Relaxed structures from a DFT study of HfCp(NMe2)3 adsorbed on TiN(111), with a full layer of O in the places of the next N, and H on one O in three

They can include metastable forms and reference structures, such as a clean host or a free molecule. Learned potentials proposed many of the starting structures, and made any amorphous part.

A slab (C11H30HfN66O42Ti84), relaxed in r2SCAN+rVV10 with the first 84 atoms held:
234
Lattice="13.6884 0 0 -6.8442 11.8545 0 0 0 34" pbc="T T F"
O 4.563 0 5
O 1.629 0.565 5
O 12.385 1.129 5
O 9.452 1.694 5
O 6.518 2.258 5
O 3.585 2.822 5
O 0.652 3.387 5
O -2.281 3.951 5
O 8.474 4.516 5
O 5.541 5.08 5
O 2.607 5.645 5
O -0.326 6.21 5
O -3.259 6.774 5
O 7.496 7.338 5
O 4.563 7.903 5
O 1.63 8.467 5
O -1.304 9.032 5
O -4.237 9.597 5
O 6.518 10.161 5
O 3.585 10.726 5
O 0.652 11.29 5
Ti 9.126 0 5.95
Ti 6.192 0.565 5.95
Ti 3.259 1.129 5.95
Ti 0.326 1.694 5.95
Ti 11.081 2.258 5.95
Ti 8.148 2.822 5.95
Ti 5.215 3.387 5.95
Ti 2.281 3.951 5.95
Ti -0.652 4.516 5.95
Ti 10.103 5.08 5.95
Ti 7.17 5.645 5.95
Ti 4.237 6.21 5.95
Ti 1.304 6.774 5.95
Ti -1.63 7.338 5.95
Ti -4.563 7.903 5.95
Ti 6.192 8.467 5.95
Ti 3.259 9.032 5.95
Ti 0.326 9.597 5.95
Ti -2.607 10.161 5.95
Ti -5.541 10.726 5.95
Ti 5.215 11.29 5.95
N 0 0 7.17
N 10.755 0.565 7.17
N 7.822 1.129 7.17
N 4.889 1.694 7.17
N 1.956 2.258 7.17
N -0.978 2.822 7.17
N 9.777 3.387 7.17
N 6.844 3.951 7.17
N 3.911 4.516 7.17
N 0.978 5.08 7.17
N -1.956 5.645 7.17
N 8.8 6.21 7.17
N 5.867 6.774 7.17
N 2.933 7.338 7.17
N 0 7.903 7.17
N -2.933 8.467 7.17
N 7.822 9.032 7.17
N 4.889 9.597 7.17
N 1.956 10.161 7.17
N -0.978 10.726 7.17
N -3.911 11.29 7.17
Ti 4.563 0 8.389
Ti 1.629 0.565 8.389
Ti 12.385 1.129 8.389
Ti 9.452 1.694 8.389
Ti 6.518 2.258 8.389
Ti 3.585 2.822 8.389
Ti 0.652 3.387 8.389
Ti -2.281 3.951 8.389
Ti 8.474 4.516 8.389
Ti 5.541 5.08 8.389
Ti 2.607 5.645 8.389
Ti -0.326 6.21 8.389
Ti -3.259 6.774 8.389
Ti 7.496 7.338 8.389
Ti 4.563 7.903 8.389
Ti 1.63 8.467 8.389
Ti -1.304 9.032 8.389
Ti -4.237 9.597 8.389
Ti 6.518 10.161 8.389
Ti 3.585 10.726 8.389
Ti 0.652 11.29 8.389
N 9.125 0.002 9.613
N 6.2 0.565 9.613
N 3.261 1.125 9.613
N 0.324 1.695 9.614
N 11.088 2.258 9.614
N 8.15 2.818 9.613
N 5.214 3.388 9.613
N 2.288 3.951 9.613
N -0.649 4.511 9.613
N 10.103 5.081 9.613
N 7.177 5.645 9.612
N 4.239 6.205 9.611
N 1.302 6.775 9.612
N -1.623 7.338 9.612
N -4.561 7.899 9.612
N 6.191 8.469 9.612
N 3.266 9.032 9.612
N 0.328 9.592 9.612
N -2.609 10.163 9.613
N -5.534 10.726 9.613
N 5.217 11.286 9.613
Ti 10.761 0.564 10.835
Ti 4.895 1.69 10.835
Ti 1.959 2.256 10.835
Ti 9.783 3.383 10.836
Ti 6.849 3.95 10.834
Ti 0.984 5.076 10.835
Ti -1.951 5.643 10.835
Ti 8.806 6.208 10.85
Ti 5.872 6.771 10.831
Ti 2.938 7.337 10.832
Ti 0.005 7.901 10.85
Ti -2.926 8.464 10.833
Ti 7.826 9.03 10.833
Ti 1.961 10.158 10.832
Ti -0.973 10.724 10.834
Ti -6.839 11.85 10.836
Ti 7.828 1.128 10.851
Ti -0.973 2.822 10.852
Ti 3.917 4.514 10.851
Ti 4.894 9.596 10.851
Ti -3.905 11.29 10.851
N 1.643 0.554 12.068
N 12.39 1.137 12.071
N 9.444 1.689 12.068
N 6.532 2.248 12.069
N 3.591 2.832 12.069
N 0.645 3.381 12.07
N -2.267 3.94 12.07
N 8.481 4.526 12.068
N 5.534 5.073 12.065
N 2.619 5.633 12.065
N -0.32 6.219 12.067
N -3.266 6.768 12.067
N 7.509 7.329 12.064
N 4.569 7.912 12.064
N 1.622 8.462 12.064
N -1.291 9.021 12.066
N -4.23 9.607 12.066
N 6.51 10.156 12.067
N 3.599 10.716 12.067
N 0.658 11.3 12.066
N -2.289 11.849 12.068
Ti 0.391 1.639 13.249
Ti 10.17 5.026 13.249
Ti 7.097 5.617 13.246
Ti 4.254 6.279 13.241
Ti 1.367 6.721 13.243
Ti -4.542 7.979 13.247
Ti 6.254 8.418 13.241
Ti 3.188 9.002 13.249
Ti 0.344 9.672 13.245
Ti -2.541 10.107 13.248
Ti 2.346 11.802 13.244
Ti 6.118 0.536 13.253
Ti 3.278 1.206 13.252
Ti 11.006 2.229 13.255
Ti 8.166 2.9 13.252
Ti 5.278 3.335 13.254
Ti 2.209 3.924 13.26
Ti -0.631 4.593 13.252
Ti -1.704 7.31 13.253
Ti -5.615 10.698 13.251
Ti 5.233 11.363 13.259
O 10.76 0.559 14.272
O 4.897 1.689 14.267
O 1.962 2.253 14.268
O 9.784 3.385 14.27
O 6.851 3.953 14.27
O 0.988 5.082 14.271
O -1.948 5.642 14.27
O 5.875 6.772 14.266
O 2.939 7.336 14.266
O -2.927 8.464 14.268
O 7.833 9.026 14.258
O 1.964 10.159 14.263
O -0.969 10.721 14.268
O -6.836 11.849 14.272
O 7.828 1.125 14.383
O -0.972 2.818 14.384
O 3.918 4.509 14.377
O 8.804 6.208 14.383
O 0.006 7.9 14.38
O 4.888 9.585 14.388
O -3.906 11.285 14.383
H 7.827 1.121 15.345
H -0.966 2.813 15.346
H 3.929 4.527 15.347
H 8.809 6.211 15.345
H 0.019 7.904 15.343
H -3.904 11.285 15.345
H 4.853 9.556 15.353
H 2.891 6.275 16.326
H 5.544 5.898 16.355
H 6.383 7.999 16.393
H 1.554 9.146 16.381
H 3.276 10.754 16.479
H 7.038 9.609 16.713
C 6.921 8.597 17.133
C 4.875 5.737 17.189
C 3.466 5.92 17.169
H 7.939 8.178 17.213
C 1.759 8.849 17.419
C 3.515 10.446 17.508
H 1.472 7.804 17.555
N 3.158 9.054 17.745
H 4.58 10.61 17.689
H 1.107 9.459 18.066
H 2.956 11.123 18.174
N 6.235 8.623 18.407
C 5.243 5.337 18.497
C 2.973 5.631 18.462
Hf 4.417 7.743 18.684
H 6.248 5.125 18.833
H 1.942 5.685 18.779
H 7.127 10.439 19.013
C 4.069 5.275 19.282
C 6.982 9.407 19.369
H 7.985 8.987 19.542
H 4.015 5.009 20.327
H 6.456 9.451 20.323
H 2.557 9.619 20.369
N 4.082 8.209 20.635
C 3.091 9.114 21.174
H 5.583 6.879 21.277
C 4.807 7.533 21.689
H 2.352 8.586 21.797
H 3.555 9.882 21.811
H 4.148 6.916 22.319
H 5.311 8.252 22.352

A slab (C11H30HfN66O42Ti84), relaxed in r2SCAN+rVV10 with the first 84 atoms held:
234
Lattice="13.6884 0 0 -6.8442 11.8545 0 0 0 34" pbc="T T F"
O 4.563 0 5
O 1.629 0.565 5
O 12.385 1.129 5
O 9.452 1.694 5
O 6.518 2.258 5
O 3.585 2.822 5
O 0.652 3.387 5
O -2.281 3.951 5
O 8.474 4.516 5
O 5.541 5.08 5
O 2.607 5.645 5
O -0.326 6.21 5
O -3.259 6.774 5
O 7.496 7.338 5
O 4.563 7.903 5
O 1.63 8.467 5
O -1.304 9.032 5
O -4.237 9.597 5
O 6.518 10.161 5
O 3.585 10.726 5
O 0.652 11.29 5
Ti 9.126 0 5.95
Ti 6.192 0.565 5.95
Ti 3.259 1.129 5.95
Ti 0.326 1.694 5.95
Ti 11.081 2.258 5.95
Ti 8.148 2.822 5.95
Ti 5.215 3.387 5.95
Ti 2.281 3.951 5.95
Ti -0.652 4.516 5.95
Ti 10.103 5.08 5.95
Ti 7.17 5.645 5.95
Ti 4.237 6.21 5.95
Ti 1.304 6.774 5.95
Ti -1.63 7.338 5.95
Ti -4.563 7.903 5.95
Ti 6.192 8.467 5.95
Ti 3.259 9.032 5.95
Ti 0.326 9.597 5.95
Ti -2.607 10.161 5.95
Ti -5.541 10.726 5.95
Ti 5.215 11.29 5.95
N 0 0 7.17
N 10.755 0.565 7.17
N 7.822 1.129 7.17
N 4.889 1.694 7.17
N 1.956 2.258 7.17
N -0.978 2.822 7.17
N 9.777 3.387 7.17
N 6.844 3.951 7.17
N 3.911 4.516 7.17
N 0.978 5.08 7.17
N -1.956 5.645 7.17
N 8.8 6.21 7.17
N 5.867 6.774 7.17
N 2.933 7.338 7.17
N 0 7.903 7.17
N -2.933 8.467 7.17
N 7.822 9.032 7.17
N 4.889 9.597 7.17
N 1.956 10.161 7.17
N -0.978 10.726 7.17
N -3.911 11.29 7.17
Ti 4.563 0 8.389
Ti 1.629 0.565 8.389
Ti 12.385 1.129 8.389
Ti 9.452 1.694 8.389
Ti 6.518 2.258 8.389
Ti 3.585 2.822 8.389
Ti 0.652 3.387 8.389
Ti -2.281 3.951 8.389
Ti 8.474 4.516 8.389
Ti 5.541 5.08 8.389
Ti 2.607 5.645 8.389
Ti -0.326 6.21 8.389
Ti -3.259 6.774 8.389
Ti 7.496 7.338 8.389
Ti 4.563 7.903 8.389
Ti 1.63 8.467 8.389
Ti -1.304 9.032 8.389
Ti -4.237 9.597 8.389
Ti 6.518 10.161 8.389
Ti 3.585 10.726 8.389
Ti 0.652 11.29 8.389
N 9.125 0.003 9.613
N 6.2 0.566 9.614
N 3.26 1.125 9.613
N 0.324 1.695 9.613
N 11.087 2.258 9.614
N 8.151 2.822 9.612
N 5.216 3.385 9.611
N 2.289 3.95 9.613
N -0.65 4.512 9.614
N 10.101 5.082 9.614
N 7.174 5.645 9.612
N 4.24 6.203 9.612
N 1.304 6.774 9.609
N -1.625 7.338 9.611
N -4.561 7.898 9.613
N 6.193 8.469 9.613
N 3.266 9.033 9.613
N 0.328 9.594 9.609
N -2.609 10.162 9.614
N -5.534 10.726 9.614
N 5.217 11.286 9.612
Ti 10.759 0.562 10.838
Ti 7.83 1.135 10.847
Ti 4.893 1.69 10.836
Ti 1.957 2.256 10.838
Ti 9.785 3.384 10.838
Ti 6.848 3.95 10.836
Ti 3.921 4.51 10.848
Ti 0.989 5.074 10.83
Ti -1.958 5.641 10.831
Ti 8.797 6.207 10.849
Ti 5.872 6.773 10.838
Ti 2.945 7.332 10.828
Ti 0.005 7.902 10.849
Ti -2.933 8.461 10.833
Ti 7.83 9.03 10.837
Ti 1.962 10.165 10.828
Ti -0.971 10.729 10.831
Ti -6.838 11.852 10.833
Ti -0.973 2.823 10.857
Ti 4.891 9.595 10.856
Ti -3.905 11.287 10.856
N 1.643 0.553 12.07
N 12.391 1.14 12.07
N 9.44 1.685 12.069
N 6.532 2.245 12.067
N 3.59 2.835 12.067
N 0.644 3.381 12.068
N -2.269 3.941 12.069
N 8.482 4.528 12.07
N 5.53 5.075 12.066
N 2.611 5.642 12.068
N -0.323 6.213 12.054
N -3.253 6.773 12.074
N 7.515 7.326 12.07
N 4.569 7.912 12.066
N 1.627 8.465 12.05
N -1.294 9.025 12.056
N -4.231 9.605 12.07
N 6.511 10.155 12.067
N 3.598 10.717 12.067
N 0.656 11.287 12.071
N -2.29 11.849 12.067
Ti 6.118 0.529 13.246
Ti 0.394 1.638 13.248
Ti 8.166 2.903 13.248
Ti 5.279 3.333 13.245
Ti 2.207 3.927 13.243
Ti -0.634 4.595 13.243
Ti 10.175 5.032 13.245
Ti 4.245 6.285 13.238
Ti 6.261 8.407 13.242
Ti 3.183 9.002 13.235
Ti -2.542 10.105 13.24
Ti 5.232 11.372 13.246
Ti 2.341 11.791 13.245
Ti 3.28 1.211 13.25
Ti 10.999 2.229 13.251
Ti 7.09 5.617 13.251
Ti 1.32 6.765 13.264
Ti -1.637 7.334 13.284
Ti -4.534 7.98 13.251
Ti 0.33 9.608 13.28
Ti -5.618 10.695 13.252
O 10.757 0.555 14.28
O 4.899 1.688 14.274
O 1.96 2.26 14.276
O 9.784 3.388 14.276
O 6.849 3.948 14.276
O 0.982 5.086 14.284
O -1.947 5.646 14.278
O 5.861 6.774 14.282
O 2.928 7.341 14.289
O 0.02 7.896 14.279
O -2.915 8.461 14.287
O 7.831 9.026 14.276
O 1.954 10.15 14.282
O -0.966 10.72 14.275
O -6.839 11.851 14.277
O 7.826 1.127 14.381
O -0.975 2.818 14.381
O 3.919 4.51 14.38
O 8.803 6.205 14.383
O 4.901 9.592 14.372
O -3.905 11.288 14.381
H 7.814 1.157 15.342
H -0.981 2.793 15.342
H 3.944 4.486 15.343
H 8.79 6.192 15.344
H 4.963 9.611 15.33
H -3.912 11.295 15.342
H 0.384 7.816 15.945
H 1.853 5.384 16.169
H 4.064 6.875 16.318
H -1.324 9.271 16.316
H 2.896 9.094 16.397
H -1.73 6.987 16.456
H -0.45 5.841 16.85
H 2.89 10.786 16.825
H 0.197 9.987 16.862
N 0.129 7.872 16.958
C 2.412 5.591 17.076
C -0.887 6.801 17.125
C -0.53 9.201 17.064
C 3.591 6.381 17.156
C 3.233 9.803 17.171
H 4.336 9.807 17.178
H -0.952 9.326 18.062
H -1.226 6.776 18.162
C 2.11 5.134 18.38
Hf 1.849 7.646 18.387
C 4 6.426 18.508
N 2.709 9.46 18.483
H 1.269 4.511 18.65
H 4.86 6.954 18.894
C 3.078 5.661 19.268
H 2.821 11.388 19.323
C 3.166 10.362 19.512
H 4.264 10.393 19.559
H 0.471 9.614 19.862
N 0.807 7.537 20.119
H 3.12 5.507 20.336
C 0.2 8.798 20.536
H 2.795 10.05 20.489
H -0.896 8.725 20.555
H 0.857 5.533 20.756
H -0.637 6.394 21.14
C 0.454 6.496 21.06
H 0.529 9.077 21.547
H 0.829 6.727 22.068

A slab (C11H30HfN66O42Ti84), relaxed in r2SCAN+rVV10 with the first 84 atoms held:
234
Lattice="13.6884 0 0 -6.8442 11.8545 0 0 0 34" pbc="T T F"
O 4.563 0 5
O 1.629 0.565 5
O 12.385 1.129 5
O 9.452 1.694 5
O 6.518 2.258 5
O 3.585 2.822 5
O 0.652 3.387 5
O -2.281 3.951 5
O 8.474 4.516 5
O 5.541 5.08 5
O 2.607 5.645 5
O -0.326 6.21 5
O -3.259 6.774 5
O 7.496 7.338 5
O 4.563 7.903 5
O 1.63 8.467 5
O -1.304 9.032 5
O -4.237 9.597 5
O 6.518 10.161 5
O 3.585 10.726 5
O 0.652 11.29 5
Ti 9.126 0 5.95
Ti 6.192 0.565 5.95
Ti 3.259 1.129 5.95
Ti 0.326 1.694 5.95
Ti 11.081 2.258 5.95
Ti 8.148 2.822 5.95
Ti 5.215 3.387 5.95
Ti 2.281 3.951 5.95
Ti -0.652 4.516 5.95
Ti 10.103 5.08 5.95
Ti 7.17 5.645 5.95
Ti 4.237 6.21 5.95
Ti 1.304 6.774 5.95
Ti -1.63 7.338 5.95
Ti -4.563 7.903 5.95
Ti 6.192 8.467 5.95
Ti 3.259 9.032 5.95
Ti 0.326 9.597 5.95
Ti -2.607 10.161 5.95
Ti -5.541 10.726 5.95
Ti 5.215 11.29 5.95
N 0 0 7.17
N 10.755 0.565 7.17
N 7.822 1.129 7.17
N 4.889 1.694 7.17
N 1.956 2.258 7.17
N -0.978 2.822 7.17
N 9.777 3.387 7.17
N 6.844 3.951 7.17
N 3.911 4.516 7.17
N 0.978 5.08 7.17
N -1.956 5.645 7.17
N 8.8 6.21 7.17
N 5.867 6.774 7.17
N 2.933 7.338 7.17
N 0 7.903 7.17
N -2.933 8.467 7.17
N 7.822 9.032 7.17
N 4.889 9.597 7.17
N 1.956 10.161 7.17
N -0.978 10.726 7.17
N -3.911 11.29 7.17
Ti 4.563 0 8.389
Ti 1.629 0.565 8.389
Ti 12.385 1.129 8.389
Ti 9.452 1.694 8.389
Ti 6.518 2.258 8.389
Ti 3.585 2.822 8.389
Ti 0.652 3.387 8.389
Ti -2.281 3.951 8.389
Ti 8.474 4.516 8.389
Ti 5.541 5.08 8.389
Ti 2.607 5.645 8.389
Ti -0.326 6.21 8.389
Ti -3.259 6.774 8.389
Ti 7.496 7.338 8.389
Ti 4.563 7.903 8.389
Ti 1.63 8.467 8.389
Ti -1.304 9.032 8.389
Ti -4.237 9.597 8.389
Ti 6.518 10.161 8.389
Ti 3.585 10.726 8.389
Ti 0.652 11.29 8.389
N 9.127 0.005 9.609
N 6.2 0.567 9.612
N 3.26 1.125 9.613
N 0.324 1.696 9.614
N 11.088 2.258 9.614
N 8.152 2.823 9.612
N 5.217 3.384 9.613
N 2.289 3.952 9.614
N -0.649 4.513 9.616
N 10.101 5.083 9.615
N 7.173 5.644 9.613
N 4.239 6.203 9.615
N 1.304 6.774 9.61
N -1.625 7.336 9.61
N 9.126 7.897 9.614
N 6.193 8.467 9.614
N 3.267 9.031 9.612
N 0.327 9.594 9.607
N -2.61 10.162 9.613
N -5.535 10.726 9.613
N 5.217 11.285 9.612
Ti 10.761 0.561 10.838
Ti 7.83 1.134 10.844
Ti 4.892 1.688 10.842
Ti 1.958 2.259 10.838
Ti 9.786 3.385 10.84
Ti 6.848 3.951 10.842
Ti 3.928 4.506 10.845
Ti 0.991 5.074 10.832
Ti -1.96 5.642 10.832
Ti 8.796 6.207 10.848
Ti 5.872 6.769 10.84
Ti 2.942 7.332 10.831
Ti 0.004 7.902 10.848
Ti -2.934 8.461 10.831
Ti 7.828 9.031 10.838
Ti 1.963 10.166 10.819
Ti -0.976 10.732 10.824
Ti -6.84 11.852 10.835
Ti -0.972 2.825 10.858
Ti 4.894 9.593 10.856
Ti -3.904 11.286 10.857
N 1.632 8.455 12.047
N -1.3 9.024 12.049
N 1.643 0.555 12.068
N 12.391 1.139 12.072
N 9.442 1.688 12.064
N 6.532 2.245 12.067
N 3.589 2.838 12.07
N 0.644 3.382 12.07
N -2.268 3.942 12.071
N 8.482 4.525 12.073
N 5.529 5.076 12.072
N 2.607 5.648 12.075
N -0.318 6.218 12.061
N -3.25 6.775 12.077
N 7.515 7.325 12.073
N 4.571 7.912 12.068
N -4.232 9.605 12.067
N 6.507 10.153 12.069
N 3.601 10.715 12.061
N 0.654 11.287 12.054
N -2.29 11.849 12.065
Ti 6.128 0.531 13.233
Ti 3.282 1.211 13.246
Ti 0.394 1.64 13.249
Ti 5.28 3.332 13.247
Ti 2.203 3.93 13.248
Ti -0.634 4.597 13.245
Ti 10.175 5.033 13.246
Ti 4.247 6.291 13.247
Ti -4.53 7.98 13.249
Ti 6.262 8.408 13.249
Ti 3.185 9.01 13.232
Ti 0.344 9.598 13.241
Ti -2.544 10.11 13.228
Ti -5.621 10.694 13.245
Ti 2.335 11.799 13.221
Ti 11.003 2.229 13.251
Ti 8.165 2.893 13.252
Ti 7.092 5.613 13.255
Ti 1.305 6.776 13.318
Ti -1.631 7.336 13.303
Ti 5.233 11.368 13.252
O 10.749 0.553 14.286
O 4.901 1.679 14.283
O 1.963 2.259 14.276
O 9.787 3.389 14.277
O 6.853 3.939 14.289
O 0.99 5.086 14.275
O -1.949 5.652 14.279
O 5.868 6.771 14.277
O 2.931 7.344 14.283
O 0.01 7.919 14.263
O -2.913 8.468 14.294
O 7.836 9.029 14.276
O 1.947 10.166 14.268
O -0.955 10.711 14.296
O -6.837 11.852 14.278
O 7.826 1.1 14.368
O -0.972 2.821 14.383
O 3.916 4.514 14.383
O 8.805 6.207 14.384
O 4.892 9.588 14.384
O -3.916 11.291 14.376
H 7.836 0.959 15.333
H -0.955 2.829 15.344
H 3.907 4.527 15.345
H 8.801 6.208 15.346
H 4.907 9.547 15.345
H -4.003 11.308 15.332
H -0.628 9.921 15.844
H 2.315 8.802 16.225
H 3.403 11.246 16.167
H 6.162 2.045 16.332
H 8.558 2.789 16.347
H -1.525 7.822 16.504
H -2.854 9.643 16.538
H -2.218 11.293 16.716
H 9.772 1.61 16.814
H 0.208 7.886 16.806
N -0.771 9.766 16.864
C 8.833 2.067 17.121
C -0.75 8.301 17.106
C 2.54 9.411 17.091
C -2.149 10.271 17.091
C 3.135 10.693 17.06
N 7.794 1.054 17.292
C 6.462 1.677 17.319
H 5.697 0.958 17.646
H 6.437 2.512 18.03
Hf 0.809 11.002 17.953
H 8.987 2.62 18.057
H -0.939 8.105 18.163
H -2.38 10.251 18.157
C 2.288 9.08 18.448
C 3.241 11.157 18.395
H 10.481 0.258 18.706
H 1.84 8.162 18.8
C 2.723 10.157 19.256
N -0.155 11.204 19.728
H 6.733 1.441 19.93
H -0.189 9.109 19.982
H 2.66 10.214 20.332
C 6.461 0.554 20.499
C -0.422 10.026 20.53
H 5.407 0.647 20.794
H -1.481 9.972 20.818
H 7.058 0.55 21.423
H 0.172 10.019 21.456

The free adsorbate (C11H23HfN3), relaxed in r2SCAN+rVV10:
38
C11H23HfN3
Hf -0.022 -0.307 -0.057
C -1.474 -2.361 -0.511
C -0.713 -2.154 -1.688
C 0.645 -2.369 -1.374
C 0.727 -2.707 0
C -0.584 -2.712 0.529
H -2.545 -2.268 -0.417
H -1.102 -1.865 -2.653
H 1.48 -2.279 -2.052
H 1.636 -2.925 0.542
H -0.856 -2.921 1.553
C -1.066 2.32 -0.986
N -1.38 0.898 -0.993
C -2.615 0.674 -1.708
H -0.953 2.712 -2.008
H -1.864 2.901 -0.501
H -0.135 2.514 -0.449
H -2.873 -0.383 -1.735
H -3.452 1.211 -1.237
H -2.551 1.036 -2.746
C 2.723 1.166 0.438
N 1.768 0.588 -0.48
C 2.25 0.65 -1.844
H 2.339 1.138 1.458
H 3.688 0.636 0.418
H 2.934 2.218 0.187
H 3.174 0.066 -1.989
H 1.501 0.267 -2.543
H 2.472 1.685 -2.142
C 0.51 -0.524 2.938
N -0.243 0.164 1.912
C -1.201 1.08 2.494
H -0.141 -1.11 3.606
H 1.241 -1.209 2.499
H 1.068 0.183 3.569
H -1.772 1.584 1.714
H -0.702 1.846 3.105
H -1.913 0.557 3.152

A slab (C11H30HfN66O42Ti84), relaxed in rev-vdW-DF2 with the first 84 atoms held:
234
Lattice="13.7076 0 0 -6.8538 11.8711 0 0 0 34.0476" pbc="T T F"
O 4.569 0 5.007
O 1.631 0.566 5.007
O 12.402 1.131 5.007
O 9.465 1.696 5.007
O 6.527 2.261 5.007
O 3.59 2.826 5.007
O 0.653 3.392 5.007
O -2.284 3.956 5.007
O 8.486 4.522 5.007
O 5.549 5.087 5.007
O 2.611 5.653 5.007
O -0.327 6.219 5.007
O -3.264 6.784 5.007
O 7.506 7.348 5.007
O 4.569 7.914 5.007
O 1.632 8.479 5.007
O -1.306 9.045 5.007
O -4.243 9.61 5.007
O 6.527 10.175 5.007
O 3.59 10.741 5.007
O 0.653 11.306 5.007
Ti 9.139 0 5.958
Ti 6.201 0.566 5.958
Ti 3.264 1.131 5.958
Ti 0.327 1.696 5.958
Ti 11.097 2.261 5.958
Ti 8.159 2.826 5.958
Ti 5.222 3.392 5.958
Ti 2.284 3.956 5.958
Ti -0.653 4.522 5.958
Ti 10.117 5.087 5.958
Ti 7.18 5.653 5.958
Ti 4.243 6.219 5.958
Ti 1.306 6.784 5.958
Ti -1.632 7.348 5.958
Ti -4.569 7.914 5.958
Ti 6.201 8.479 5.958
Ti 3.264 9.045 5.958
Ti 0.327 9.61 5.958
Ti -2.611 10.175 5.958
Ti -5.549 10.741 5.958
Ti 5.222 11.306 5.958
N 0 0 7.18
N 10.77 0.566 7.18
N 7.833 1.131 7.18
N 4.896 1.696 7.18
N 1.959 2.261 7.18
N -0.979 2.826 7.18
N 9.791 3.392 7.18
N 6.854 3.956 7.18
N 3.917 4.522 7.18
N 0.979 5.087 7.18
N -1.959 5.653 7.18
N 8.812 6.219 7.18
N 5.875 6.784 7.18
N 2.937 7.348 7.18
N 0 7.914 7.18
N -2.937 8.479 7.18
N 7.833 9.045 7.18
N 4.896 9.61 7.18
N 1.959 10.175 7.18
N -0.979 10.741 7.18
N -3.917 11.306 7.18
Ti 4.569 0 8.401
Ti 1.631 0.566 8.401
Ti 12.402 1.131 8.401
Ti 9.465 1.696 8.401
Ti 6.527 2.261 8.401
Ti 3.59 2.826 8.401
Ti 0.653 3.392 8.401
Ti -2.284 3.956 8.401
Ti 8.486 4.522 8.401
Ti 5.549 5.087 8.401
Ti 2.611 5.653 8.401
Ti -0.327 6.219 8.401
Ti -3.264 6.784 8.401
Ti 7.506 7.348 8.401
Ti 4.569 7.914 8.401
Ti 1.632 8.479 8.401
Ti -1.306 9.045 8.401
Ti -4.243 9.61 8.401
Ti 6.527 10.175 8.401
Ti 3.59 10.741 8.401
Ti 0.653 11.306 8.401
N 9.137 0.002 9.627
N 6.208 0.566 9.627
N 3.266 1.126 9.627
N 0.326 1.698 9.627
N 11.105 2.262 9.627
N 8.161 2.822 9.626
N 5.219 3.393 9.625
N 2.29 3.956 9.627
N -0.649 4.521 9.626
N 10.12 5.085 9.624
N 7.187 5.652 9.626
N 4.244 6.214 9.626
N 1.303 6.785 9.627
N -1.628 7.349 9.626
N -4.567 7.909 9.626
N 6.202 8.481 9.623
N 3.269 9.044 9.624
N 0.327 9.605 9.626
N -2.612 10.177 9.626
N -5.542 10.741 9.628
N 5.224 11.304 9.624
Ti 0.006 0.004 10.847
Ti 10.777 0.569 10.847
Ti 4.902 1.694 10.849
Ti 6.855 3.955 10.85
Ti -1.955 5.651 10.85
Ti 5.884 6.78 10.844
Ti 2.934 7.345 10.845
Ti 7.842 9.04 10.847
Ti 1.959 10.169 10.846
Ti 7.839 1.129 10.87
Ti 1.962 2.258 10.852
Ti -0.972 2.83 10.864
Ti 9.796 3.387 10.851
Ti 3.921 4.523 10.871
Ti 0.987 5.085 10.853
Ti 8.824 6.211 10.859
Ti 0 7.911 10.865
Ti -2.932 8.479 10.852
Ti 4.901 9.609 10.864
Ti -0.974 10.739 10.851
Ti -3.913 11.304 10.871
N 1.644 0.555 12.084
N 12.406 1.129 12.088
N 9.457 1.691 12.082
N 6.54 2.251 12.084
N 3.596 2.838 12.085
N 0.643 3.383 12.085
N -2.269 3.942 12.082
N 8.491 4.534 12.078
N 5.54 5.08 12.077
N 2.622 5.642 12.083
N -0.318 6.23 12.084
N -3.274 6.778 12.079
N 7.508 7.349 12.081
N 4.577 7.92 12.069
N 1.635 8.477 12.086
N -1.29 9.033 12.084
N -4.236 9.621 12.083
N 6.525 10.169 12.072
N 3.599 10.734 12.069
N 0.658 11.315 12.082
N -2.293 11.864 12.083
Ti 7.104 5.632 13.249
Ti 4.261 6.292 13.25
Ti 6.124 0.535 13.268
Ti 3.281 1.211 13.264
Ti 0.387 1.633 13.266
Ti 11.024 2.224 13.265
Ti 8.179 2.909 13.265
Ti 5.289 3.339 13.267
Ti 2.207 3.929 13.271
Ti -0.633 4.603 13.265
Ti 10.185 5.03 13.257
Ti 1.379 6.737 13.265
Ti -1.71 7.32 13.264
Ti -4.559 7.99 13.253
Ti 6.217 8.47 13.308
Ti 3.252 9.037 13.289
Ti 0.352 9.686 13.263
Ti -2.544 10.115 13.265
Ti -5.624 10.713 13.264
Ti 5.228 11.316 13.291
Ti 2.35 11.817 13.256
O 10.774 0.556 14.306
O 4.903 1.693 14.302
O 1.962 2.255 14.302
O 9.8 3.387 14.301
O 6.859 3.966 14.304
O 0.987 5.09 14.303
O -1.955 5.649 14.302
O 5.882 6.786 14.299
O 2.95 7.352 14.316
O -2.939 8.474 14.307
O 7.836 9.039 14.311
O 4.902 9.6 14.315
O 1.97 10.173 14.301
O -0.969 10.735 14.302
O 6.857 11.862 14.313
O 7.837 1.131 14.405
O -0.974 2.824 14.408
O 3.923 4.519 14.409
O 8.815 6.205 14.388
O 0.002 7.91 14.407
O -3.905 11.306 14.408
H 7.819 1.149 15.376
H -0.967 2.848 15.379
H 3.928 4.497 15.382
H 8.843 6.19 15.358
H -0.023 7.897 15.378
H -3.856 11.345 15.377
H 4.754 9.637 15.965
H 3.889 6.83 16.291
H 6.354 5.807 16.42
H -4.37 7.794 16.477
H -5.345 10.031 16.524
H 11.179 0.056 16.574
H 2.617 10.48 16.565
H 6.013 11.424 16.668
H 2.781 8.762 16.955
N 4.607 9.858 16.996
C 5.027 11.285 17.129
C 4.428 6.586 17.21
C 3.137 9.764 17.22
C 5.738 6.046 17.284
H 8.539 6.473 17.418
C 8.872 7.521 17.442
C -5.541 9.804 17.588
N 7.765 8.404 17.747
H 7.374 10.492 17.939
H -4.041 7.601 18.211
H -4.642 10.034 18.192
H 5.05 11.572 18.191
Hf 5.823 8.387 18.256
H 2.901 9.986 18.272
C 3.962 6.778 18.544
C 6.09 5.93 18.656
H 2.986 7.168 18.828
H 7.035 5.561 19.048
C 4.987 6.374 19.438
N 5.78 9.379 20.044
H 3.693 9.082 20.278
H 7.853 9.736 20.254
H 4.942 6.404 20.524
C 4.557 9.493 20.823
C 6.916 9.869 20.808
H 6.804 10.945 21.05
H 4.326 10.551 21.056
H 4.634 8.953 21.789
H 7.012 9.328 21.771
